Relaxed structures: R-3m RbLaS2(0001) on Fm-3m Li2O(111)

4 cells of RbLaS2(0001) on 7 of Li2O(111), with [2-1-10] along [2-31]; the film is strained by −0.6% and −0.6% in the plane and +0.6% along its normal. The learned potential PET-MAD placed the film on the substrate, for up to three pairs of terminations. DFT then relaxed up to 6 Å on each side of the interface, with the rest of the substrate held and the rest of the film rigid, and the same atoms of each slab alone.

The interface (12 La, 98 Li, 49 O, 12 Rb and 24 S atoms), relaxed in r2SCAN+rVV10:
195
Lattice="-1.6139 8.3859 0 -6.4555 -5.5906 0 0 0 56" pbc="T T F"
Li -6.454 -3.729 7.327
Li -4.84 -0.934 7.327
Li -1.612 -0.934 7.327
Li -6.454 1.861 7.327
Li -3.226 1.861 7.327
Li -4.84 4.656 7.327
Li -1.612 4.656 7.327
O -4.839 -2.797 7.954
O -6.453 -0.001 7.954
O -3.225 -0.001 7.954
O -8.067 2.794 7.954
O -4.839 2.794 7.954
O -1.611 2.794 7.954
O -3.225 5.589 7.954
Li -6.451 -1.863 8.613
Li -3.223 -1.863 8.613
Li -4.837 0.932 8.613
Li -1.61 0.932 8.613
Li -6.451 3.727 8.613
Li -3.223 3.727 8.613
Li -1.61 6.522 8.613
Li -4.841 -2.798 9.925
Li -6.455 -0.002 9.925
Li -3.227 -0.002 9.925
Li -4.841 2.793 9.925
Li -1.613 2.793 9.925
Li -3.227 5.588 9.925
Li -1.613 8.383 9.925
O -6.451 -1.864 10.582
O -3.223 -1.864 10.582
O -4.837 0.931 10.582
O -1.609 0.931 10.582
O -6.451 3.726 10.582
O -3.223 3.726 10.582
O -1.609 6.522 10.582
Li -6.454 -3.729 11.228
Li -4.84 -0.934 11.228
Li -1.613 -0.934 11.228
Li -6.454 1.862 11.228
Li -3.227 1.862 11.228
Li -4.84 4.657 11.228
Li -1.613 4.657 11.228
Li -6.455 -1.863 12.534
Li -3.228 -1.863 12.534
Li -4.842 0.932 12.534
Li -1.614 0.932 12.534
Li -6.455 3.727 12.534
Li -3.228 3.727 12.534
Li -1.614 6.522 12.534
O -6.455 -3.727 13.193
O -4.842 -0.932 13.193
O -1.614 -0.932 13.193
O -6.455 1.863 13.193
O -3.228 1.863 13.193
O -4.842 4.659 13.193
O -1.614 4.659 13.193
Li -4.842 -2.795 13.851
Li -6.455 0 13.851
Li -3.228 0 13.851
Li 0 0 13.851
Li -4.842 2.795 13.851
Li -1.614 2.795 13.851
Li -3.228 5.591 13.851
Li -6.455 -3.727 15.169
Li -4.842 -0.932 15.169
Li -1.614 -0.932 15.169
Li -6.455 1.863 15.169
Li -3.228 1.863 15.169
Li -4.842 4.659 15.169
Li -1.614 4.659 15.169
O -4.842 -2.795 15.828
O -6.455 0 15.828
O -3.228 0 15.828
O 0 0 15.828
O -4.842 2.795 15.828
O -1.614 2.795 15.828
O -3.228 5.591 15.828
Li -6.455 -1.863 16.487
Li -3.228 -1.863 16.487
Li -4.842 0.932 16.487
Li -1.614 0.932 16.487
Li -6.455 3.727 16.487
Li -3.228 3.727 16.487
Li -1.614 6.522 16.487
Li -4.842 -2.795 17.805
Li -6.455 0 17.805
Li -3.228 0 17.805
Li 0 0 17.805
Li -4.842 2.795 17.805
Li -1.614 2.795 17.805
Li -3.228 5.591 17.805
O -6.455 -1.863 18.463
O -3.228 -1.863 18.463
O -4.842 0.932 18.463
O -1.614 0.932 18.463
O -6.455 3.727 18.463
O -3.228 3.727 18.463
O -1.614 6.522 18.463
Li -6.455 -3.727 19.122
Li -4.842 -0.932 19.122
Li -1.614 -0.932 19.122
Li -6.455 1.863 19.122
Li -3.228 1.863 19.122
Li -4.842 4.659 19.122
Li -1.614 4.659 19.122
Li -6.461 -1.867 20.429
Li -3.233 -1.867 20.428
Li -4.832 0.938 20.433
Li -1.609 0.934 20.436
Li -6.457 3.727 20.436
Li -3.229 3.724 20.433
Li -1.61 6.526 20.432
O -6.458 -3.725 21.098
O -4.837 -0.936 21.088
O -1.609 -0.936 21.089
O -6.451 1.864 21.09
O -3.227 1.862 21.096
O -4.847 4.666 21.098
O -1.613 4.664 21.091
Li -4.863 -2.789 21.748
Li -6.428 0 21.725
Li -3.211 -0.019 21.738
Li -3.234 5.596 21.73
Li -8.065 2.791 21.757
Li -4.845 2.805 21.758
Li -1.621 2.802 21.76
Li -1.585 4.762 23.037
Li -6.481 -3.737 23.074
Li -1.598 -0.963 23.075
Li -4.803 -0.915 23.066
Li -6.45 1.814 23.064
Li -3.254 1.79 23.061
Li -4.868 4.732 23.065
O -6.451 -5.587 23.74
O -6.444 0.011 23.705
O -3.224 -0.016 23.721
O -4.826 2.799 23.724
O -1.605 2.79 23.733
O -3.226 5.589 23.726
O -4.859 -2.797 23.758
Li -3.188 3.73 24.066
Li -6.471 -1.79 24.257
Li -6.439 3.677 24.251
Li -1.649 0.872 24.377
Li -3.22 -1.824 24.471
Li -4.853 0.895 24.482
Li -1.6 6.547 24.514
Rb -6.196 -3.367 26.565
Rb -3.749 3.672 26.579
S -3.752 -2.852 28.466
S -0.514 -0.05 28.498
S -4.544 1.361 28.485
S -1.319 4.131 28.474
La -5.347 -0.956 29.977
La -2.135 1.792 30.044
La -6.171 3.19 30.042
La -2.926 6.027 29.985
S -6.154 -3.291 31.551
S -2.94 -0.533 31.555
S -6.974 0.866 31.554
S -3.736 3.694 31.553
Rb -3.741 -2.846 33.823
Rb -0.513 -0.05 33.823
Rb -4.548 1.347 33.823
Rb -1.32 4.143 33.823
S -5.355 -0.983 36.108
S -2.127 1.812 36.108
S -6.162 3.21 36.108
S -2.934 6.005 36.108
La -6.161 -3.311 37.649
La -2.933 -0.516 37.649
La -6.968 0.882 37.649
La -3.74 3.677 37.649
S -3.74 -2.845 39.19
S -0.512 -0.05 39.19
S -4.547 1.348 39.19
S -1.319 4.143 39.19
Rb -5.354 -0.982 41.473
Rb -2.127 1.813 41.473
Rb -6.161 3.211 41.473
Rb -2.934 6.006 41.473
S -6.172 -3.338 43.713
S -2.925 -0.491 43.717
S -6.96 0.907 43.717
S -3.751 3.65 43.713
La -3.733 -2.827 45.215
La -1.313 4.161 45.215
La -0.518 -0.071 45.297
La -4.552 1.327 45.297
S -5.363 -1.004 46.76
S -2.115 1.846 46.815
S -6.15 3.244 46.815
S -2.942 5.984 46.76
Rb -6.149 -3.286 48.778
Rb -3.728 3.702 48.778

The strained slab of R-3m RbLaS2(0001) alone (12 La, 12 Rb and 24 S atoms), relaxed in r2SCAN+rVV10:
48
Lattice="-1.6139 8.3859 0 -6.4555 -5.5906 0 0 0 35.84" pbc="T T F"
Rb -6.169 -3.352 6.792
Rb -3.747 3.636 6.791
S -3.744 -2.875 8.707
S -1.323 4.114 8.708
S -0.493 -0.011 8.79
S -4.527 1.387 8.79
La -5.337 -0.952 10.235
La -2.916 6.036 10.235
La -2.123 1.803 10.334
La -6.158 3.201 10.334
S -6.14 -3.268 11.829
S -2.935 -0.54 11.812
S -6.97 0.858 11.811
S -3.719 3.72 11.829
Rb -3.731 -2.837 14.094
Rb -0.503 -0.042 14.094
Rb -4.538 1.356 14.094
Rb -1.31 4.151 14.094
S -5.345 -0.975 16.378
S -2.117 1.821 16.378
S -6.152 3.218 16.378
S -2.924 6.014 16.378
La -6.151 -3.303 17.92
La -2.923 -0.508 17.92
La -6.958 0.89 17.92
La -3.73 3.685 17.92
S -3.73 -2.837 19.461
S -0.502 -0.042 19.461
S -4.537 1.356 19.461
S -1.309 4.151 19.461
Rb -5.344 -0.974 21.744
Rb -2.117 1.821 21.744
Rb -6.151 3.219 21.744
Rb -2.924 6.014 21.744
S -6.162 -3.33 23.984
S -2.915 -0.482 23.988
S -6.95 0.915 23.988
S -3.741 3.659 23.984
La -3.723 -2.818 25.486
La -1.303 4.17 25.486
La -0.508 -0.062 25.568
La -4.542 1.335 25.568
S -5.353 -0.996 27.031
S -2.932 5.993 27.031
S -2.105 1.855 27.086
S -6.14 3.252 27.086
Rb -6.139 -3.277 29.049
Rb -3.718 3.711 29.049
